Relaxed structures: amorphous B44Si42Zr14 oxynitride with 47% N

A learned potential made each cell by melting and quenching, and DFT then relaxed it at 0 K.

A cell of the glass, with its volume free (B18N28O31Si17Zr6), relaxed in r2SCAN+rVV10:
100
Lattice="10.8336 0 0 0 10.8336 0 0 0 10.8336" pbc="T T T"
Si 1.792 1.713 0.005
B 10.131 3.169 0.471
O 2.643 5.214 0.486
Si 8.712 9.999 0.474
N 5.022 3.84 0.56
N 6.722 1.957 0.845
N 0.396 2.283 0.857
Zr 2.981 7.165 0.915
O 9.083 0.664 0.985
O 2.909 2.41 1.012
Si 3.377 3.972 1.219
O 3.92 9.328 1.312
B 5.705 2.833 1.402
O 9.115 3.199 1.464
O 0.256 9.629 1.483
N 8.347 8.87 1.621
Si 8.203 1.837 1.665
B 0.343 1.873 2.181
B 7.304 8.473 2.241
O 4.228 6.525 2.262
O 1.642 7.587 2.298
Si 4.836 9.48 2.631
O 5.599 0.038 2.84
N 5.334 2.659 2.812
N 6.089 8.243 2.801
Si 0.804 8.885 2.786
N 3.544 4.326 2.908
N 7.884 1.586 3.3
B 4.12 5.602 3.288
N 0.18 1.567 3.418
Si 6.218 1.362 3.546
O 1.778 9.929 3.538
B 4.231 3.248 3.592
O 10.416 8.558 3.761
N 4.112 8.902 4.096
Si 5.242 7.646 4.178
Zr 9.466 2.429 4.33
B 9.106 5.564 4.554
N 10.525 5.941 4.572
N 4.721 6.066 4.551
N 8.397 6.855 4.574
N 8.527 4.292 4.769
B 0.585 4.951 4.848
Si 2.695 9.503 4.791
Si 9.939 7.587 4.945
N 3.968 2.945 4.989
N 1.193 3.832 5.032
O 5.91 1.457 5.147
B 7.353 6.936 5.481
N 6.428 8.138 5.516
O 7.905 10.362 5.545
O 3.008 0.002 5.634
B 5.304 2.63 5.577
O 1.892 8.441 5.741
Si 2.515 3.293 5.942
B 7.044 9.462 5.971
O 8.921 1.659 6.094
Si 7.54 4.323 6.169
N 6.003 3.631 6.306
O 7.006 5.929 6.33
B 8.643 0.359 6.442
N 9.992 8.195 6.487
Zr 4.74 5.346 6.624
O 3.015 4.57 6.877
B 5.764 8.234 6.884
Si 0.714 8.657 6.894
Si 2.373 0.372 7.084
N 2.076 2.057 7.059
O 6.507 9.427 7.276
N 0.848 10.345 7.334
O 8.499 4.143 7.45
N 4.923 7.367 7.483
N 9.147 10.769 7.683
B 10.579 0.276 7.813
O 0.616 3.893 8.118
O 1.232 7.644 8.082
O 3.386 10.491 8.147
B 1.263 2.566 8.239
O 0 1.546 8.353
Zr 9.021 2.613 8.498
Zr 8.276 9.135 8.813
O 7.264 1.964 9.084
Si 5.406 7.085 9.122
B 0.136 4.547 9.244
N 5.263 5.38 9.229
O 6.933 7.626 9.249
B 0.962 7.124 9.283
O 1.982 2.495 9.462
O 0.46 5.894 9.556
N 10.002 3.791 10.036
Zr 3.756 10.06 10.022
O 4.985 0.718 10.107
O 4.287 7.891 10.065
N 9.887 9.46 10.094
Si 6.582 1.012 10.227
N 7.379 10.329 10.214
B 5.238 4.562 10.256
O 1.36 8.049 10.378
N 1.832 10.818 10.572
Si 0.622 9.58 10.744

A cell of the glass, with its volume free (B18N28O31Si17Zr6), relaxed in r2SCAN+rVV10:
100
Lattice="10.5833 0 0 0 10.5833 0 0 0 10.5833" pbc="T T T"
O 2.12 9.508 0.016
O 8.424 2.223 0.144
Si 3.626 6.584 0.125
Si 6.46 7.312 0.086
O 6.896 5.738 0.328
Zr 8.5 10.549 0.267
B 5.872 0.126 0.678
N 10.131 4.706 0.684
N 4.901 7.564 0.771
N 9.699 7.242 0.941
O 7.489 8.318 0.929
O 1.513 2.04 1.182
N 6.011 3.421 1.226
N 4.685 10.148 1.164
B 9.617 5.872 1.292
O 2.564 6.333 1.346
N 6.888 0.761 1.435
Si 7.383 2.381 1.439
Zr 1.118 10.401 1.406
B 4.676 8.722 1.625
O 9.742 0.285 1.694
B 2.665 1.836 2.003
O 3.663 2.722 2.154
Si 8.49 7.63 2.25
B 3.848 10.27 2.364
O 8.846 5.872 2.489
N 2.735 0.538 2.591
Si 4.963 3.596 2.574
O 1.047 8.834 2.609
N 8.31 3.029 2.707
O 1.415 4.472 2.808
Si 2.647 5.529 2.767
O 4.196 5.006 2.88
N 4.127 8.941 2.953
Zr 10.1 4.22 3.304
N 9.334 8.73 3.335
N 7.245 7.875 3.491
B 0.133 8.652 3.561
B 7.499 3.308 3.817
N 6.051 3.347 3.93
O 2.394 6.388 4.139
B 8.12 8.897 4.107
O 0.205 2.443 4.196
B 6.654 7.163 4.602
Si 4.476 8.893 4.616
B 10.441 1.347 4.706
N 10.305 5.764 4.752
O 0.64 8.25 4.852
O 8.285 3.532 5
Si 1.151 6.672 5.116
N 5.439 7.631 5.138
N 10.254 0.188 5.309
B 5.572 3.127 5.27
N 7.889 9.711 5.305
N 5.291 10.346 5.251
O 4.392 2.464 5.431
O 3.102 8.773 5.494
N 7.383 6.288 5.56
Si 9.009 6.206 5.77
B 6.51 9.772 5.948
B 9.088 10.175 6.019
Si 4.443 0.981 6.141
Zr 1.608 9.836 6.081
O 2.848 0.725 6.316
B 7.77 3.339 6.274
N 6.365 3.359 6.477
N 1.45 6.552 6.847
O 9.518 7.456 6.782
Zr 6.045 7.164 7.094
O 9.537 5.186 7.15
O 4.256 6.246 7.249
O 8.672 3.02 7.281
N 6.354 9.274 7.289
O 9.285 10.104 7.385
N 5.355 1.171 7.664
Si 10.531 6.537 7.674
B 9.531 3.924 7.815
Si 2.796 6.292 7.912
Si 5.637 2.831 7.991
N 1.29 9.36 8.073
O 4.136 3.324 8.356
Si 5.519 10.216 8.42
O 2.445 4.849 8.619
Si 10.367 9.943 8.617
O 4.001 9.679 8.705
N 10.315 3.867 8.972
B 3.651 4.368 9.074
O 6.487 7.38 9.075
O 6.495 3.604 9.175
Si 2.604 8.995 9.165
N 10.373 6.423 9.339
N 2.857 7.308 9.309
N 10.306 0.676 9.663
O 9.643 8.807 9.658
B 10.34 5.03 9.867
O 6.321 10.39 9.886
N 4.351 5.063 10.143
B 9.932 7.527 10.179
Zr 10.417 2.521 10.538
Si 5.95 4.468 10.486

A cell of the glass, with its volume free (B18N28O33Si18Zr6), relaxed in r2SCAN+rVV10:
103
Lattice="10.6521 0 0 0 10.6521 0 0 0 10.6521" pbc="T T T"
Si 5.467 10.193 0.083
O 9.834 6.2 0.432
N 7.327 6.262 0.504
O 4.064 6.771 0.536
B 2.811 7.335 0.614
N 6.828 9.273 0.657
Si 8.413 9.857 0.745
O 8.214 0.829 1.022
O 0.025 3.76 1.126
N 4.314 9.574 1.119
Zr 1.192 2.146 1.202
O 5.266 3.516 1.311
Zr 5.603 7.685 1.389
Si 10.132 5.167 1.675
O 2.371 8 1.747
N 1.529 10.63 1.743
B 7.424 5.76 1.89
O 9.5 9.385 1.889
Si 2.88 9.577 1.989
B 8.668 1.54 2.082
O 2.74 2.957 2.131
N 8.565 5.056 2.407
Si 4.286 3.039 2.5
Si 0.051 10.315 2.532
N 9.962 1.247 2.709
O 7.875 2.486 2.685
O 0.566 5.764 2.748
N 6.323 6.198 2.679
O 4.774 1.495 2.846
Si 8.424 3.813 3.542
O 5.186 7.925 3.677
B 5.539 1.074 3.842
O 4.692 3.907 3.8
B 6.231 6.968 3.825
N 3.223 9.618 3.786
B 9.882 1.94 4.04
O 5.876 10.405 4.028
N 10.017 3.365 4.065
O 9.618 7.212 4.109
Si 0.366 6.37 4.236
N 0.381 9.869 4.157
Si 4.738 9.27 4.541
Si 1.828 9.101 4.613
O 7.23 4.092 4.654
N 1.614 7.366 4.817
O 6.017 1.847 4.899
O 7.039 7.078 4.885
Si 5.739 3.529 4.976
Si 8.499 7.751 5.143
N 8.371 9.469 5.104
N 9.431 1.293 5.261
B 0.005 3.734 5.435
Si 9.874 10.268 5.357
O 0.172 5.254 5.451
O 1.319 3.019 5.799
Zr 7.006 0.007 6.123
B 1.765 7.68 6.23
N 5.252 9.347 6.195
N 2.077 9.137 6.296
B 9.127 2.2 6.427
N 4.892 3.733 6.416
N 9.63 3.482 6.488
N 8.868 7.212 6.677
N 10.511 10.093 6.928
B 1.714 2.503 6.997
O 2.876 5.045 6.981
B 4.205 4.858 7.141
B 4.469 2.57 7.213
B 1.152 9.651 7.269
N 8.179 1.644 7.447
Zr 9.6 5.323 7.412
N 1.522 6.992 7.454
N 3.073 2.409 7.645
O 7.55 4.406 7.613
B 1.744 5.551 7.567
N 5.589 1.791 7.775
Si 5.099 8.774 7.823
O 7.906 9.565 7.769
O 0.728 1.898 7.854
Si 8.016 7.894 7.959
Si 7.071 2.853 8.127
O 4.913 5.511 8.072
O 6.348 7.66 8.12
O 0.786 4.819 8.179
O 3.782 8.024 8.346
Zr 9.507 0.226 8.549
O 1.457 9.426 8.62
Si 2.208 7.955 8.716
B 5.411 0.815 8.899
N 5.306 10.05 8.923
B 3.067 2.66 9.109
Zr 6.578 5.533 9.128
N 8.535 6.648 9.058
B 0.854 1.897 9.231
O 4.13 3.349 9.644
N 6.793 3.493 9.697
N 1.999 2.276 9.941
O 10.432 1.432 9.962
O 9.182 9.603 9.996
O 1.991 7.304 10.161
N 5.501 1.201 10.315
Si 5.444 2.871 10.494
B 8.624 6.45 10.494

A cell of the glass, with its volume free (B18N28O31Si17Zr6), relaxed in r2SCAN+rVV10:
100
Lattice="10.4112 0 0 0 10.4112 0 0 0 10.4112" pbc="T T T"
N 2.136 0.216 0.222
O 5.472 4.661 0.182
N 9.55 8.829 0.182
Si 6.781 0.339 0.443
B 2.829 9.425 0.403
N 10.216 6.091 0.453
B 9.131 1.481 1.028
B 2.381 7.257 1.161
Si 9.626 7.502 1.222
N 6.561 9.225 1.167
N 7.825 7.138 1.305
N 7.627 1.477 1.43
Zr 1.984 2.002 1.531
B 5.153 4.904 1.479
N 2.8 8.54 1.61
O 3.954 1.592 1.853
O 3.987 4.367 1.931
B 7.359 5.91 1.923
N 10.2 1.659 1.961
B 7.196 8.367 2.065
O 6.013 5.682 2.217
O 2.083 6.339 2.155
O 8.344 5.069 2.329
N 10.298 7.792 2.799
N 1.892 3.648 3.002
B 3.11 4.388 2.971
B 3.246 8.726 3.007
Si 7.101 1.854 3.09
Si 4.224 0.737 3.16
O 4.345 9.533 3.164
Si 1.322 7.051 3.433
O 7.479 8.395 3.389
O 7.176 3.423 3.548
Si 9.78 1.788 3.566
B 8.149 4.421 3.584
O 2.628 0.799 3.737
O 9.617 3.524 3.797
N 5.628 1.379 3.879
N 8.326 1.106 4.07
Si 0.712 4.22 4.052
O 3.492 5.063 4.149
N 2.571 8.078 4.179
N 0.656 5.851 4.437
Zr 9.016 7.416 4.351
O 0.508 1.322 4.588
O 8.1 5.484 4.609
B 1.848 1.281 4.746
B 4.485 5.244 4.948
B 8.091 0.11 5.08
B 5.925 1.178 5.299
O 9.114 9.62 5.422
O 0.868 3.656 5.631
N 6.798 0.094 5.719
N 2.462 1.838 5.913
N 5.358 5.408 5.867
Si 2.723 8.676 5.876
N 4.117 9.748 6.032
O 1.338 9.526 6.12
N 10.019 7.429 6.237
O 6.635 7.88 6.183
B 1.971 3.122 6.313
N 5.196 1.889 6.363
Si 5.844 9.268 6.443
Zr 7.145 5.915 6.524
Si 3.748 0.979 6.649
Si 10.211 9.072 6.572
Zr 0.518 5.585 6.693
O 6.989 3.426 6.87
B 5.694 2.99 7.115
N 2.478 4.093 7.222
N 9.114 4.75 7.2
O 2.718 7.633 7.247
O 8.974 1.779 7.51
Si 8.393 3.272 7.718
B 3.66 3.988 7.773
N 4.956 3.778 8.131
O 5.658 9.335 8.103
N 9.934 9.662 8.163
N 3.532 0.88 8.306
O 0.94 1.473 8.323
Si 9.85 0.915 8.614
O 0.653 5.713 8.709
N 6.868 6.068 8.695
O 8.91 7.539 8.709
O 4.223 6.21 8.787
Si 3.187 7.456 8.896
Si 5.472 5.202 9.081
Si 4.593 10.199 9.086
B 9.632 8.69 9.206
Si 2.212 1.303 9.309
O 8.187 3.576 9.303
Zr 8.926 5.454 9.301
O 7.527 10.244 9.481
N 3.696 8.888 9.682
Zr 7.246 8.269 9.77
B 0.914 6.2 9.985
O 9.482 1.326 10.118
O 2.241 2.727 10.141
O 5.328 0.719 10.187
N 2.123 6.923 10.173

A cell of the glass, with its volume free (B18N28O31Si18Zr5), relaxed in r2SCAN+rVV10:
100
Lattice="10.7036 0 0 0 10.7036 0 0 0 10.7036" pbc="T T T"
O 10.647 2.612 0.116
N 6.9 1.871 0.184
Si 8.957 9.002 0.241
Si 2.11 7.175 0.466
O 1.286 0.171 0.753
B 6.081 0.978 0.766
N 2.942 8.705 0.794
O 9.263 10.442 0.846
Zr 9.014 1.653 0.953
N 3.466 6.281 1.118
Si 4.368 7.747 1.15
N 5.44 0.004 1.309
O 8.92 7.867 1.393
N 2.016 3.58 1.474
O 0.929 6.933 1.626
Si 2.127 9.878 1.673
O 10.006 2.693 2.523
N 5.119 8.276 2.622
Si 0.936 3.087 2.709
O 1.031 9.288 2.72
Si 5.019 10.002 2.72
Zr 2.664 5.239 2.813
O 3.294 10.567 2.767
Si 8.416 7.94 2.914
N 7.92 1.471 3.095
Si 0.747 7.722 3.077
O 7.905 9.44 3.161
N 0.758 4.645 3.399
N 7.159 6.82 3.361
B 5.791 7.32 3.561
Si 8.755 2.788 3.693
N 8.274 4.399 3.706
N 1.504 1.919 3.79
N 9.878 7.599 3.792
Si 7.452 0.088 3.932
Si 2.845 0.971 4.044
B 7.866 5.671 4.065
N 1.918 7.043 4.104
N 5.737 10.566 4.162
N 4.266 1.837 4.542
N 3.424 4.251 4.615
O 5.037 6.829 4.615
Zr 10.35 4.749 4.95
B 5.207 0.859 5.078
B 4.22 3.168 5.136
N 9.667 2.628 5.188
N 2.291 0.057 5.331
O 8.054 0.003 5.446
N 8.477 6.148 5.396
B 1.639 6.698 5.449
Si 9.707 7.382 5.499
B 2.56 4.693 5.7
O 3.621 8.735 5.899
B 2.475 9.522 5.936
Zr 0.998 1.78 5.964
Si 4.159 7.206 5.952
N 0.331 6.49 6.095
N 1.382 4.044 6.25
N 2.784 6.136 6.3
O 5.644 0.918 6.383
O 4.917 3.372 6.366
B 9.168 2.947 6.477
N 9.61 8.759 6.454
B 8.04 5.461 6.588
O 1.373 8.931 6.601
B 0.132 9.5 6.666
Si 8.184 9.687 6.686
O 10.676 0.147 6.918
N 8.263 4.05 6.865
O 6.941 8.651 6.861
O 5.252 7.037 7.154
B 6.571 7.383 7.219
Si 5.395 2.185 7.407
O 2.271 1.778 7.47
O 9.883 2.316 7.513
N 7.518 6.322 7.628
Zr 1.297 5.522 7.985
O 8.461 10.539 8.019
B 7.702 3.645 8.168
Si 9.733 0.846 8.332
N 6.839 2.517 8.305
B 2.938 1.805 8.631
O 4.326 1.9 8.59
O 9.905 6.254 9.007
Si 8.253 5.94 9.107
O 0.227 0.372 9.335
O 8.122 4.331 9.289
O 1.602 4.216 9.384
O 8.715 1.589 9.534
B 7.354 1.922 9.547
N 1.398 6.998 9.628
B 0.009 7.3 9.588
N 2.265 1.721 9.916
O 10.105 8.461 9.938
B 1.241 0.741 10.184
O 7.444 6.645 10.282
O 7.467 9 10.266
B 6.753 7.841 10.401
Si 1.497 3.116 10.618
O 5.432 7.818 10.629

A cell of the glass, with its volume free (B18N28O31Si17Zr6), relaxed in r2SCAN+rVV10:
100
Lattice="10.8157 0 0 0 10.8157 0 0 0 10.8157" pbc="T T T"
Si 5.342 9.248 0.141
O 9.789 8.505 0.229
N 8.96 4.888 0.353
O 0.605 10.518 0.381
B 7.434 10.743 0.472
O 10.601 2.311 0.589
O 8.769 0.065 0.772
N 10.788 6.428 0.941
B 10.775 7.814 0.898
O 4.35 8.213 0.879
B 3.588 5.381 1.041
N 2.208 2.408 1.18
N 6.557 9.876 1.191
O 2.269 5.329 1.424
B 1.235 9.796 1.354
B 0.797 2.139 1.515
Zr 6.049 4.214 1.628
O 0.945 8.489 1.585
B 9.049 4.509 1.742
N 4.707 5.968 1.763
B 4.859 7.38 1.926
Si 0.818 5.479 2.12
O 2.107 10.362 2.22
O 10.349 4.423 2.343
O 5.017 2.777 2.401
N 7.956 3.961 2.459
Zr 3.546 1.506 2.669
N 0.244 1.767 2.779
Si 5.94 9.701 2.803
O 4.638 10.671 2.757
O 5.564 8.082 2.899
Zr 9.22 2.743 3.641
O 1.338 5.652 3.627
Si 1.93 10.023 3.86
O 6.905 10.19 3.996
Si 1.184 1.812 4.15
O 2.315 8.419 4.115
O 2.16 3.139 4.179
O 7.792 1.55 4.297
N 2.438 0.691 4.415
N 0.367 9.604 4.527
B 0.989 8.256 4.567
B 6.821 0.637 4.663
O 9.413 4.343 4.896
B 1.148 5.848 4.966
O 10.747 2.072 5.167
N 0.395 7.111 5.163
N 5.812 0.844 5.662
O 4.142 3.482 5.701
Si 2.535 3.587 5.748
N 1.617 5.021 6.041
B 9.756 4.596 6.145
B 10.101 7.187 6.053
Si 10.768 9.715 6.18
N 9.511 8.505 6.431
N 9.707 5.982 6.723
Si 0.121 2.082 6.818
N 1.855 2.403 6.914
Si 5.635 10.475 6.855
N 10.389 0.376 6.951
Zr 5.395 2.635 7.015
O 1.201 9.006 6.991
N 4.626 9.14 7.015
O 7.36 2.595 7.215
N 9.987 3.521 7.168
O 7.234 9.998 7.207
Si 8.138 8.735 7.347
Zr 2.955 8.612 7.81
Si 8.483 3.377 8.021
O 4.722 4.141 8.183
O 7.844 4.867 8.22
Zr 1.069 5.418 8.231
Si 8.837 6.14 8.22
N 7.665 7.428 8.248
N 5.212 0.781 8.251
B 10.386 0.367 8.375
Si 2.091 1.462 8.37
N 2.699 10.695 8.501
N 2.877 6.386 8.599
N 0.351 1.535 8.806
B 4.003 0.117 8.966
Si 4.244 5.384 9.114
B 6.41 7.381 9.085
O 9.731 10.272 9.15
N 10.119 6.172 9.311
O 5.604 6.319 9.252
O 3.062 2.256 9.411
B 5.801 0.469 9.577
N 8.966 2.971 9.583
N 1.114 3.963 9.749
O 6.197 8.532 9.765
Si 10.645 2.812 9.887
O 7.04 0.577 10.102
N 4.664 10.598 10.206
B 8.189 3.835 10.472
Si 2.557 3.338 10.56
O 6.864 3.666 10.699
N 3.845 4.553 10.664
B 9.959 5.806 10.7
Si 9.908 10.094 10.772
